Relaxed structures from a DFT study of these cases:
- Mo(C6H6)2 adsorbed on a full inhibitor layer of aniline (bound by aniline → C6H6N* + ½ H2; 4.5 per nm²) on bare TiN(100)
- the reaction Mo(C6H6)2 → C12H11Mo* + H* (by C-H scission, on the surface's metal atoms) at a full inhibitor layer of aniline (bound by aniline → C6H6N* + ½ H2; 4.5 per nm²) on bare TiN(100)
- the reaction [C6H6N]* + Mo(C6H6)2 → [C6H6N]Mo(C6H6)* + C6H6 at a full inhibitor layer of aniline (bound by aniline → C6H6N* + ½ H2; 4.5 per nm²) on bare TiN(100)
- Mo(C6H6)2 adsorbed on a full inhibitor layer of aniline (bound by aniline → C6H6N* + ½ H2; 4.5 per nm²), less one molecule per cell, on bare TiN(100)
- the reaction Mo(C6H6)2 → C12H11Mo* + H* (by C-H scission, on the surface's metal atoms) at a full inhibitor layer of aniline (bound by aniline → C6H6N* + ½ H2; 4.5 per nm²), less one molecule per cell, on bare TiN(100)
- the reaction [C6H6N]* + Mo(C6H6)2 → [C6H6N]Mo(C6H6)* + C6H6 at a full inhibitor layer of aniline (bound by aniline → C6H6N* + ½ H2; 4.5 per nm²), less one molecule per cell, on bare TiN(100)

They can include metastable forms and reference structures, such as a clean host or a free molecule. Learned potentials proposed many of the starting structures, and made any amorphous part.

A slab (C60H60MoN88Ti80), relaxed in r2SCAN+rVV10 with the first 80 atoms held:
289
Lattice="13.3585 0 0 0 13.3585 0 0 0 32.5" pbc="T T F"
N 0 0 6
N 6.679 0 6
Ti 4.676 0.668 6
Ti 11.355 0.668 6
N 2.672 1.336 6
N 9.351 1.336 6
Ti 0.668 2.004 6
Ti 7.347 2.004 6
N 5.343 2.672 6
N 12.023 2.672 6
Ti 3.34 3.34 6
Ti 10.019 3.34 6
N 1.336 4.008 6
N 8.015 4.008 6
Ti 6.011 4.676 6
Ti 12.691 4.676 6
N 4.008 5.343 6
N 10.687 5.343 6
Ti 2.004 6.011 6
Ti 8.683 6.011 6
N 0 6.679 6
N 6.679 6.679 6
Ti 4.676 7.347 6
Ti 11.355 7.347 6
N 2.672 8.015 6
N 9.351 8.015 6
Ti 0.668 8.683 6
Ti 7.347 8.683 6
N 5.343 9.351 6
N 12.023 9.351 6
Ti 3.34 10.019 6
Ti 10.019 10.019 6
N 1.336 10.687 6
N 8.015 10.687 6
Ti 6.011 11.355 6
Ti 12.691 11.355 6
N 4.008 12.023 6
N 10.687 12.023 6
Ti 2.004 12.691 6
Ti 8.683 12.691 6
Ti 0 0 8.112
Ti 6.679 0 8.112
N 4.676 0.668 8.112
N 11.355 0.668 8.112
Ti 2.672 1.336 8.112
Ti 9.351 1.336 8.112
N 0.668 2.004 8.112
N 7.347 2.004 8.112
Ti 5.343 2.672 8.112
Ti 12.023 2.672 8.112
N 3.34 3.34 8.112
N 10.019 3.34 8.112
Ti 1.336 4.008 8.112
Ti 8.015 4.008 8.112
N 6.011 4.676 8.112
N 12.691 4.676 8.112
Ti 4.008 5.343 8.112
Ti 10.687 5.343 8.112
N 2.004 6.011 8.112
N 8.683 6.011 8.112
Ti 0 6.679 8.112
Ti 6.679 6.679 8.112
N 4.676 7.347 8.112
N 11.355 7.347 8.112
Ti 2.672 8.015 8.112
Ti 9.351 8.015 8.112
N 0.668 8.683 8.112
N 7.347 8.683 8.112
Ti 5.343 9.351 8.112
Ti 12.023 9.351 8.112
N 3.34 10.019 8.112
N 10.019 10.019 8.112
Ti 1.336 10.687 8.112
Ti 8.015 10.687 8.112
N 6.011 11.355 8.112
N 12.691 11.355 8.112
Ti 4.008 12.023 8.112
Ti 10.687 12.023 8.112
N 2.004 12.691 8.112
N 8.683 12.691 8.112
Ti 4.7 0.652 10.222
Ti 11.38 0.651 10.222
N 2.678 1.329 10.238
N 9.358 1.329 10.238
Ti 0.67 2.002 10.232
Ti 7.349 2.003 10.232
N 5.338 2.678 10.241
N 12.017 2.677 10.242
Ti 3.312 3.354 10.223
Ti 9.99 3.354 10.223
Ti 6.056 4.686 10.231
Ti 12.734 4.684 10.229
N 4.008 5.343 10.248
N 10.686 5.343 10.249
Ti 1.962 6.004 10.22
Ti 8.64 6.004 10.222
Ti 4.7 7.33 10.221
Ti 11.378 7.33 10.221
N 2.678 8.009 10.236
N 9.357 8.009 10.236
Ti 0.671 8.684 10.229
Ti 7.349 8.682 10.231
N 5.338 9.357 10.241
N 12.017 9.357 10.24
Ti 3.312 10.034 10.221
Ti 9.991 10.034 10.222
Ti 6.056 11.366 10.23
Ti 12.736 11.366 10.23
N 4.008 12.023 10.248
N 10.687 12.022 10.248
Ti 1.961 12.684 10.222
Ti 8.641 12.683 10.222
N 6.677 0.006 10.26
N 13.356 0.006 10.26
N 1.338 4.001 10.255
N 8.018 4.001 10.256
N 6.677 6.685 10.259
N 13.356 6.685 10.257
N 1.339 10.681 10.255
N 8.018 10.681 10.255
Ti 2.664 1.341 12.224
Ti 9.344 1.341 12.225
Ti 5.352 2.664 12.225
Ti 12.031 2.664 12.225
Ti 3.999 5.345 12.237
Ti 10.68 5.346 12.238
Ti 2.664 8.021 12.222
Ti 9.343 8.022 12.223
Ti 5.352 9.343 12.224
Ti 12.033 9.342 12.223
Ti 4.002 12.025 12.238
Ti 10.68 12.023 12.238
N 4.647 0.668 12.329
N 11.326 0.668 12.329
N 0.67 2.004 12.334
N 7.352 2.007 12.33
N 3.361 3.331 12.337
N 10.04 3.332 12.337
N 6.006 4.678 12.345
N 12.682 4.678 12.345
N 2.016 6.016 12.322
N 8.694 6.016 12.325
N 4.645 7.348 12.325
N 11.325 7.348 12.326
N 0.673 8.688 12.325
N 7.349 8.685 12.331
N 3.362 10.01 12.333
N 10.041 10.01 12.337
N 6.004 11.359 12.343
N 12.687 11.357 12.339
N 2.016 12.695 12.326
N 8.695 12.695 12.326
Ti 1.368 4.001 12.526
Ti 8.051 4.001 12.537
Ti 6.649 6.666 12.519
Ti 13.332 6.665 12.502
Ti 1.372 10.681 12.532
Ti 8.047 10.682 12.531
Ti 6.652 13.35 12.518
Ti 13.33 13.348 12.523
H 2.883 8.434 14.442
H 9.469 8.41 14.445
N 6.604 0.196 14.492
N 13.267 0.163 14.502
H 2.857 1.776 14.452
H 9.593 1.791 14.464
N 8.118 4.047 14.505
N 1.421 4.055 14.495
N 6.572 6.855 14.491
N 13.283 6.877 14.471
N 1.449 10.718 14.499
N 8.102 10.729 14.497
H 11.815 11.272 14.539
H 5.152 4.581 14.624
H 5.138 11.31 14.621
H 11.858 4.609 14.684
H 0.483 7.689 14.73
H 0.465 0.961 14.803
H 7.168 0.998 14.767
H 1.027 4.943 14.805
H 7.707 4.926 14.819
H 7.122 7.667 14.77
H 1.06 11.603 14.82
H 7.728 11.624 14.811
C 2.472 2.066 15.428
C 9.205 2.077 15.441
C 2.481 8.71 15.416
C 9.091 8.706 15.422
C 11.887 11.776 15.498
C 1.759 3.275 15.565
C 8.473 3.274 15.578
C 5.209 5.135 15.557
C 11.897 5.209 15.589
C 5.931 6.345 15.596
C 12.619 6.419 15.583
C 1.779 9.923 15.563
C 8.414 9.934 15.565
C 5.213 11.857 15.557
C 5.964 13.048 15.6
C 12.634 12.967 15.592
H 3.312 6.967 16.336
H 9.904 6.959 16.346
H 3.355 0.358 16.366
H 10.1 0.376 16.38
C 2.811 1.282 16.52
C 9.547 1.294 16.534
C 2.783 7.898 16.499
C 9.394 7.9 16.508
H 10.827 10.233 16.529
C 11.351 11.173 16.627
H 4.175 3.628 16.665
C 4.68 4.584 16.715
H 4.146 10.369 16.661
C 4.676 11.311 16.715
C 6.1 0.33 16.85
H 10.835 3.763 16.752
C 11.343 4.719 16.765
C 6.035 7.002 16.84
C 12.697 7.141 16.791
H 13.215 8.093 16.799
C 12.769 0.189 16.871
H 6.653 1.261 16.903
C 1.418 3.662 16.881
C 8.127 3.657 16.894
H 6.554 7.952 16.887
C 1.433 10.298 16.882
C 8.087 10.326 16.883
H 13.324 1.116 16.967
H 0.88 4.594 17.026
H 7.577 4.581 17.041
H 0.912 11.237 17.037
H 7.586 11.276 17.035
C 2.468 1.688 17.805
C 9.196 1.692 17.819
C 2.425 8.286 17.785
C 9.057 8.306 17.794
C 4.819 5.23 17.939
C 12.127 6.652 17.95
C 11.509 11.75 17.882
C 4.838 11.944 17.943
C 1.774 2.887 17.97
C 8.487 2.882 17.983
C 11.455 5.431 17.955
C 5.495 6.447 17.987
C 1.759 9.498 17.963
C 8.41 9.529 17.967
C 12.217 12.944 17.989
C 5.55 13.141 17.995
H 2.67 7.654 18.63
H 9.295 7.675 18.641
H 2.745 1.077 18.656
H 9.468 1.081 18.671
H 4.407 4.785 18.837
H 11.086 11.273 18.758
H 4.417 11.505 18.84
H 5.681 0.3 18.94
H 11.021 5.044 18.868
H 5.6 6.979 18.927
H 12.2 7.246 18.855
H 12.339 0.053 18.958
H 1.492 3.221 18.964
H 8.197 3.21 18.976
H 1.478 9.823 18.959
H 8.144 9.868 18.962
H 12.343 2.612 19.062
H 0.758 5.673 19.585
C 12.303 2.444 20.133
H 0.789 1.302 20.2
H 10.449 3.537 20.399
H 2.615 4.38 20.652
C 0.757 5.5 20.655
C 13.327 1.706 20.78
C 11.231 2.973 20.892
H 12.234 6.534 20.989
C 1.804 4.763 21.26
C 13.048 5.989 21.45
Mo 13.185 3.745 21.786
C 13.281 1.504 22.182
C 11.188 2.779 22.296
H 0.714 0.952 22.675
C 1.786 4.511 22.655
C 13.034 5.748 22.847
C 12.214 2.045 22.942
H 10.379 3.206 22.876
H 2.581 3.934 23.111
C 0.722 5.007 23.45
H 12.212 6.112 23.451
H 12.19 1.911 24.017
H 0.701 4.805 24.514

A slab (C60H60MoN88Ti80), relaxed in r2SCAN+rVV10 with the first 80 atoms held:
289
Lattice="13.3585 0 0 0 13.3585 0 0 0 32.5" pbc="T T F"
N 0 0 6
N 6.679 0 6
Ti 4.676 0.668 6
Ti 11.355 0.668 6
N 2.672 1.336 6
N 9.351 1.336 6
Ti 0.668 2.004 6
Ti 7.347 2.004 6
N 5.343 2.672 6
N 12.023 2.672 6
Ti 3.34 3.34 6
Ti 10.019 3.34 6
N 1.336 4.008 6
N 8.015 4.008 6
Ti 6.011 4.676 6
Ti 12.691 4.676 6
N 4.008 5.343 6
N 10.687 5.343 6
Ti 2.004 6.011 6
Ti 8.683 6.011 6
N 0 6.679 6
N 6.679 6.679 6
Ti 4.676 7.347 6
Ti 11.355 7.347 6
N 2.672 8.015 6
N 9.351 8.015 6
Ti 0.668 8.683 6
Ti 7.347 8.683 6
N 5.343 9.351 6
N 12.023 9.351 6
Ti 3.34 10.019 6
Ti 10.019 10.019 6
N 1.336 10.687 6
N 8.015 10.687 6
Ti 6.011 11.355 6
Ti 12.691 11.355 6
N 4.008 12.023 6
N 10.687 12.023 6
Ti 2.004 12.691 6
Ti 8.683 12.691 6
Ti 0 0 8.112
Ti 6.679 0 8.112
N 4.676 0.668 8.112
N 11.355 0.668 8.112
Ti 2.672 1.336 8.112
Ti 9.351 1.336 8.112
N 0.668 2.004 8.112
N 7.347 2.004 8.112
Ti 5.343 2.672 8.112
Ti 12.023 2.672 8.112
N 3.34 3.34 8.112
N 10.019 3.34 8.112
Ti 1.336 4.008 8.112
Ti 8.015 4.008 8.112
N 6.011 4.676 8.112
N 12.691 4.676 8.112
Ti 4.008 5.343 8.112
Ti 10.687 5.343 8.112
N 2.004 6.011 8.112
N 8.683 6.011 8.112
Ti 0 6.679 8.112
Ti 6.679 6.679 8.112
N 4.676 7.347 8.112
N 11.355 7.347 8.112
Ti 2.672 8.015 8.112
Ti 9.351 8.015 8.112
N 0.668 8.683 8.112
N 7.347 8.683 8.112
Ti 5.343 9.351 8.112
Ti 12.023 9.351 8.112
N 3.34 10.019 8.112
N 10.019 10.019 8.112
Ti 1.336 10.687 8.112
Ti 8.015 10.687 8.112
N 6.011 11.355 8.112
N 12.691 11.355 8.112
Ti 4.008 12.023 8.112
Ti 10.687 12.023 8.112
N 2.004 12.691 8.112
N 8.683 12.691 8.112
Ti 4.699 0.652 10.222
Ti 11.378 0.652 10.224
N 2.678 1.33 10.238
N 9.357 1.33 10.237
Ti 0.67 2.003 10.233
Ti 7.35 2.003 10.233
N 5.338 2.679 10.242
N 12.017 2.678 10.241
Ti 3.311 3.355 10.224
Ti 9.99 3.354 10.224
Ti 6.055 4.688 10.231
Ti 12.736 4.686 10.231
N 4.008 5.343 10.249
N 10.687 5.343 10.249
Ti 1.962 6.004 10.222
Ti 8.64 6.005 10.222
Ti 4.701 7.331 10.223
Ti 11.38 7.332 10.223
N 2.678 8.008 10.238
N 9.358 8.009 10.238
Ti 0.67 8.683 10.232
Ti 7.349 8.681 10.233
N 5.338 9.357 10.242
N 12.017 9.358 10.242
Ti 3.311 10.034 10.224
Ti 9.99 10.034 10.224
Ti 6.056 11.366 10.23
Ti 12.735 11.366 10.231
N 4.007 12.023 10.249
N 10.687 12.023 10.25
Ti 1.961 12.683 10.222
Ti 8.641 12.685 10.222
N 6.677 0.006 10.258
N 13.356 0.006 10.26
N 1.338 4.001 10.256
N 8.017 4.002 10.256
N 6.677 6.685 10.26
N 13.357 6.686 10.259
N 1.338 10.681 10.256
N 8.017 10.681 10.254
Ti 2.663 1.342 12.224
Ti 9.338 1.341 12.228
Ti 5.354 2.664 12.225
Ti 12.033 2.663 12.223
Ti 4.002 5.345 12.238
Ti 10.683 5.347 12.237
Ti 2.664 8.021 12.224
Ti 9.342 8.021 12.224
Ti 5.354 9.342 12.224
Ti 12.032 9.343 12.225
Ti 4.001 12.024 12.238
Ti 10.681 12.026 12.238
N 4.645 0.669 12.326
N 11.326 0.669 12.328
N 0.672 2.006 12.332
N 7.349 2.007 12.332
N 3.361 3.332 12.337
N 10.042 3.334 12.33
N 6.006 4.679 12.346
N 12.685 4.678 12.344
N 2.016 6.016 12.325
N 8.695 6.017 12.325
N 4.648 7.348 12.33
N 11.326 7.349 12.329
N 0.672 8.685 12.33
N 7.35 8.685 12.333
N 3.362 10.01 12.335
N 10.04 10.012 12.336
N 6.004 11.358 12.339
N 12.685 11.358 12.345
N 2.016 12.695 12.325
N 8.693 12.696 12.322
Ti 1.37 4.003 12.534
Ti 8.051 4.007 12.523
Ti 6.65 6.667 12.522
Ti 13.33 6.668 12.51
Ti 1.371 10.68 12.534
Ti 8.048 10.684 12.526
Ti 6.648 13.346 12.512
Ti 13.331 13.345 12.517
H 9.685 1.84 14.363
H 2.902 8.442 14.44
H 9.558 8.471 14.446
N 6.575 0.17 14.484
N 13.274 0.176 14.49
H 2.856 1.76 14.453
N 1.434 4.049 14.503
N 8.134 4.035 14.497
N 6.599 6.851 14.499
N 13.278 6.86 14.487
N 1.442 10.712 14.502
N 8.106 10.739 14.491
H 5.128 4.605 14.623
H 11.787 4.626 14.625
H 5.138 11.257 14.612
H 11.848 11.262 14.629
H 0.468 0.985 14.767
H 7.137 0.97 14.768
H 1.039 4.934 14.818
H 7.725 4.899 14.848
H 0.491 7.656 14.763
H 7.163 7.653 14.778
H 1.042 11.592 14.825
H 7.704 11.622 14.802
C 9.213 2.018 15.327
C 2.467 2.046 15.429
C 2.505 8.718 15.416
C 9.171 8.758 15.423
C 8.468 3.2 15.526
C 5.198 11.811 15.544
C 1.765 3.261 15.571
C 5.228 5.135 15.565
C 11.875 5.175 15.559
C 5.984 6.325 15.611
C 12.639 6.359 15.596
C 1.787 9.922 15.565
C 8.453 9.963 15.562
C 11.916 11.813 15.562
C 5.925 13.018 15.585
C 12.644 13.019 15.6
H 10.063 0.242 16.166
H 3.386 6.999 16.338
H 3.305 0.31 16.356
C 9.505 1.148 16.367
H 10.061 7.055 16.362
C 2.779 1.244 16.516
C 2.84 7.92 16.501
C 9.514 7.977 16.516
H 4.164 3.642 16.665
H 10.783 3.71 16.669
C 4.705 4.577 16.724
C 11.331 4.642 16.72
H 4.168 10.304 16.655
H 10.868 10.317 16.672
C 4.672 11.26 16.705
C 11.383 11.267 16.722
C 6.031 0.313 16.829
C 12.762 0.313 16.845
C 12.788 7 16.844
H 6.552 1.261 16.874
H 13.293 1.256 16.892
C 8.094 3.494 16.858
C 1.426 3.645 16.889
C 6.143 6.945 16.868
H 6.698 7.875 16.925
H 13.352 7.924 16.891
C 1.449 10.297 16.886
C 8.114 10.354 16.878
H 0.908 4.586 17.041
H 0.916 11.23 17.042
H 7.576 11.284 17.023
H 7.546 4.411 17.053
C 9.103 1.447 17.662
C 2.43 1.64 17.802
C 2.492 8.31 17.79
C 9.17 8.384 17.8
C 8.417 2.639 17.897
C 11.504 5.277 17.947
C 4.816 11.901 17.931
C 11.529 11.911 17.946
C 1.761 2.852 17.974
C 4.89 5.193 17.958
C 5.611 6.385 18.016
C 12.238 6.462 17.993
C 1.802 9.509 17.967
C 8.473 9.58 17.967
C 5.494 13.118 17.978
C 12.22 13.121 17.994
H 9.329 0.757 18.464
H 2.675 1.012 18.649
H 2.759 7.688 18.635
H 9.441 7.777 18.652
H 11.071 4.858 18.847
H 4.405 11.455 18.828
H 11.113 11.472 18.845
H 5.606 0.289 18.918
H 12.34 0.287 18.937
H 8.124 2.899 18.909
H 4.472 4.748 18.854
H 12.386 6.98 18.936
H 1.487 3.184 18.97
H 5.761 6.888 18.966
H 1.528 9.837 18.964
H 8.199 9.914 18.962
H 8.686 5.456 19.175
H 10.903 2.553 19.421
C 8.651 5.503 20.258
H 6.916 4.213 20.422
H 10.384 6.8 20.428
C 10.863 2.628 20.502
H 12.546 3.987 20.638
H 9.149 1.308 20.694
C 7.652 4.793 20.966
C 9.61 6.267 20.967
C 9.868 1.924 21.222
C 11.794 3.439 21.193
Mo 9.697 4.138 21.776
C 7.612 4.845 22.38
C 9.564 6.33 22.381
C 9.806 2.026 22.633
C 11.733 3.543 22.605
H 6.852 4.293 22.922
H 10.301 6.912 22.922
H 12.442 4.17 23.133
C 8.566 5.617 23.089
H 9.04 1.49 23.182
C 10.74 2.834 23.325
H 8.538 5.654 24.171
H 10.689 2.919 24.404

A slab (C60H60MoN88Ti80), relaxed in r2SCAN+rVV10 with the first 80 atoms held:
289
Lattice="13.3585 0 0 0 13.3585 0 0 0 32.5" pbc="T T F"
N 0 0 6
N 6.679 0 6
Ti 4.676 0.668 6
Ti 11.355 0.668 6
N 2.672 1.336 6
N 9.351 1.336 6
Ti 0.668 2.004 6
Ti 7.347 2.004 6
N 5.343 2.672 6
N 12.023 2.672 6
Ti 3.34 3.34 6
Ti 10.019 3.34 6
N 1.336 4.008 6
N 8.015 4.008 6
Ti 6.011 4.676 6
Ti 12.691 4.676 6
N 4.008 5.343 6
N 10.687 5.343 6
Ti 2.004 6.011 6
Ti 8.683 6.011 6
N 0 6.679 6
N 6.679 6.679 6
Ti 4.676 7.347 6
Ti 11.355 7.347 6
N 2.672 8.015 6
N 9.351 8.015 6
Ti 0.668 8.683 6
Ti 7.347 8.683 6
N 5.343 9.351 6
N 12.023 9.351 6
Ti 3.34 10.019 6
Ti 10.019 10.019 6
N 1.336 10.687 6
N 8.015 10.687 6
Ti 6.011 11.355 6
Ti 12.691 11.355 6
N 4.008 12.023 6
N 10.687 12.023 6
Ti 2.004 12.691 6
Ti 8.683 12.691 6
Ti 0 0 8.112
Ti 6.679 0 8.112
N 4.676 0.668 8.112
N 11.355 0.668 8.112
Ti 2.672 1.336 8.112
Ti 9.351 1.336 8.112
N 0.668 2.004 8.112
N 7.347 2.004 8.112
Ti 5.343 2.672 8.112
Ti 12.023 2.672 8.112
N 3.34 3.34 8.112
N 10.019 3.34 8.112
Ti 1.336 4.008 8.112
Ti 8.015 4.008 8.112
N 6.011 4.676 8.112
N 12.691 4.676 8.112
Ti 4.008 5.343 8.112
Ti 10.687 5.343 8.112
N 2.004 6.011 8.112
N 8.683 6.011 8.112
Ti 0 6.679 8.112
Ti 6.679 6.679 8.112
N 4.676 7.347 8.112
N 11.355 7.347 8.112
Ti 2.672 8.015 8.112
Ti 9.351 8.015 8.112
N 0.668 8.683 8.112
N 7.347 8.683 8.112
Ti 5.343 9.351 8.112
Ti 12.023 9.351 8.112
N 3.34 10.019 8.112
N 10.019 10.019 8.112
Ti 1.336 10.687 8.112
Ti 8.015 10.687 8.112
N 6.011 11.355 8.112
N 12.691 11.355 8.112
Ti 4.008 12.023 8.112
Ti 10.687 12.023 8.112
N 2.004 12.691 8.112
N 8.683 12.691 8.112
Ti 4.725 0.648 10.235
Ti 11.378 0.645 10.209
N 2.685 1.327 10.243
N 9.357 1.326 10.245
Ti 0.681 2.02 10.234
Ti 7.357 2.015 10.232
N 5.342 2.67 10.234
N 12.023 2.679 10.244
Ti 3.316 3.352 10.213
Ti 9.996 3.352 10.218
Ti 6.059 4.662 10.212
Ti 12.741 4.691 10.232
N 4.011 5.348 10.228
N 10.697 5.342 10.24
Ti 1.965 6.008 10.224
Ti 8.661 5.995 10.225
N 6.68 6.678 10.231
Ti 11.379 7.336 10.221
Ti 4.694 7.359 10.222
N 9.35 8.008 10.239
Ti 0.675 8.685 10.232
Ti 7.326 8.689 10.233
N 12.013 9.359 10.238
Ti 3.327 10.026 10.23
Ti 9.984 10.036 10.236
Ti 6.037 11.328 10.241
Ti 12.718 11.362 10.225
N 4.008 12.022 10.249
N 10.676 12.024 10.248
Ti 1.963 12.683 10.214
Ti 8.626 12.684 10.239
N 0 0.01 10.259
N 1.344 4.007 10.262
N 8.026 3.999 10.26
N 0 6.69 10.263
N 2.676 8.013 10.254
N 5.331 9.351 10.266
N 1.335 10.686 10.252
N 8.009 10.679 10.263
N 6.678 13.356 10.269
Ti 2.682 1.346 12.219
Ti 9.357 1.346 12.233
Ti 5.367 2.671 12.217
Ti 12.042 2.677 12.224
Ti 4 5.331 12.201
Ti 10.691 5.342 12.225
Ti 9.348 8.015 12.234
Ti 12.016 9.353 12.22
Ti 4.002 12.012 12.23
N 11.318 0.678 12.254
N 0.698 2.04 12.347
N 3.377 3.321 12.33
N 10.055 3.323 12.329
N 6.023 4.653 12.292
N 2.029 6.021 12.309
N 8.705 6.01 12.333
Ti 6.675 6.635 12.322
N 4.68 7.314 12.279
N 11.333 7.348 12.334
Ti 2.685 8.034 12.281
N 7.338 8.645 12.316
N 0.664 8.693 12.311
N 3.312 10.041 12.307
N 5.982 11.33 12.337
N 12.671 11.354 12.338
Ti 10.66 12.04 12.267
N 2.015 12.719 12.322
N 4.676 0.662 12.379
N 7.362 2.026 12.36
N 12.692 4.683 12.366
N 10.023 10.017 12.351
N 8.678 12.695 12.353
Ti 6.662 -0.001 12.545
Ti 13.343 6.692 12.51
Ti 5.32 9.31 12.476
Ti 8.012 10.645 12.472
Ti 1.3 10.69 12.543
Ti 13.326 13.356 12.46
Ti 1.381 4.016 12.567
Ti 8.047 3.992 12.585
H 4.954 4.694 14.16
H 9.899 8.684 14.303
N 12.962 0.382 14.368
N 8.314 4.295 14.529
N 1.634 4.361 14.52
H 8.805 5.187 14.539
N 6.58 6.819 14.533
N 0.039 7.035 14.489
H 3.656 7.086 14.457
N 7.867 10.422 14.476
N 1.272 10.825 14.475
H 11.146 11.77 14.462
N 6.78 13.255 14.533
H 1.667 5.378 14.587
H 6.101 7.75 14.561
C 4.64 9.039 14.595
H 0.183 1.146 14.693
H 0.497 7.927 14.661
H 2.221 11.104 14.731
H 7.737 12.98 14.75
H 12.152 4.696 14.809
H 7.143 11.038 14.828
H 4.393 1.06 14.914
H 7.526 7.025 14.86
C 3.586 8.088 14.877
H 12.328 9.538 14.99
C 10.9 12.659 15.049
C 11.842 0.337 15.144
H 1.595 1.786 15.165
C 5.095 4.949 15.199
C 9.314 8.623 15.22
H 5.363 10.984 15.262
H 7.012 2.14 15.399
C 8.273 9.556 15.436
C 4.612 10.222 15.407
C 5.936 6.003 15.534
C 0.468 10.973 15.582
C 12.243 5.284 15.717
C 12.896 6.53 15.664
C 6.042 13.277 15.694
C 4.802 0.568 15.792
C 1.6 3.833 15.781
C 8.23 3.845 15.828
C 12.645 10.244 15.758
H 4 3.252 15.868
H 9.232 11.695 15.939
C 1.467 2.46 16.007
H 10.601 7.134 16.034
C 2.682 8.241 15.979
C 9.863 12.57 15.972
C 11.6 1.352 16.095
H 12.294 2.181 16.14
C 7.495 2.711 16.181
C 4.6 4.098 16.165
H 1.999 7.446 16.23
C 9.782 7.809 16.24
C 3.649 10.441 16.434
H 1.761 12.423 16.491
H 9.393 5.463 16.607
C 0.857 11.838 16.625
C 2.697 9.437 16.744
C 7.718 9.578 16.745
H 1.942 5.698 16.8
Mo 4.628 8.516 16.837
H 7.49 12.177 16.826
H 11.324 3.807 16.942
C 8.835 4.577 16.865
C 1.712 4.651 16.927
C 11.806 4.772 16.927
C 6.228 6.221 16.878
C 13.035 7.239 16.877
H 0.135 8.217 16.864
H 6.908 10.266 16.948
C 11.912 10.345 16.934
C 6.532 12.67 16.869
C 9.696 0.171 16.955
C 4.154 0.663 17.013
C 10.558 1.263 16.99
H 11.009 9.763 17.048
H 3.244 1.236 17.074
H 6.991 6.944 17.139
H 3.74 11.315 17.062
C 1.225 1.962 17.281
H 1.037 0.905 17.4
C 7.358 2.358 17.513
C 4.906 4.299 17.506
C 9.275 7.907 17.532
H 2.038 9.561 17.593
H 8.905 0.091 17.686
H 10.403 2.041 17.729
H 6.737 1.518 17.77
C 8.253 8.817 17.772
C 0.132 11.924 17.797
C 5.72 5.355 17.853
C 12.331 11.17 17.965
C 11.958 5.479 18.114
C 12.568 6.726 18.073
C 5.859 12.736 18.076
C 4.662 0.078 18.166
C 1.523 4.147 18.196
C 8.726 4.197 18.188
H 4.541 3.608 18.255
H 9.688 7.3 18.327
C 1.226 2.798 18.388
C 7.975 3.079 18.528
H 0.468 12.582 18.592
H 7.847 8.922 18.773
H 6.012 5.493 18.886
H 5.87 10.144 18.928
H 11.755 11.242 18.88
H 1.589 4.819 19.045
H 9.212 4.792 18.954
H 12.684 7.314 18.978
C 5.073 8.119 18.979
C 4.97 9.55 19.037
H 6.303 12.287 18.958
H 4.142 0.191 19.11
H 11.619 5.053 19.05
H 6.028 7.627 19.117
H 3.837 6.328 19.154
C 3.85 7.407 19.24
H 1.026 2.405 19.377
H 7.853 2.781 19.563
C 3.842 10.167 19.617
C 2.73 8.047 19.733
H 3.854 11.24 19.766
H 1.844 7.461 19.95
C 2.731 9.433 19.971
H 1.865 9.915 20.406
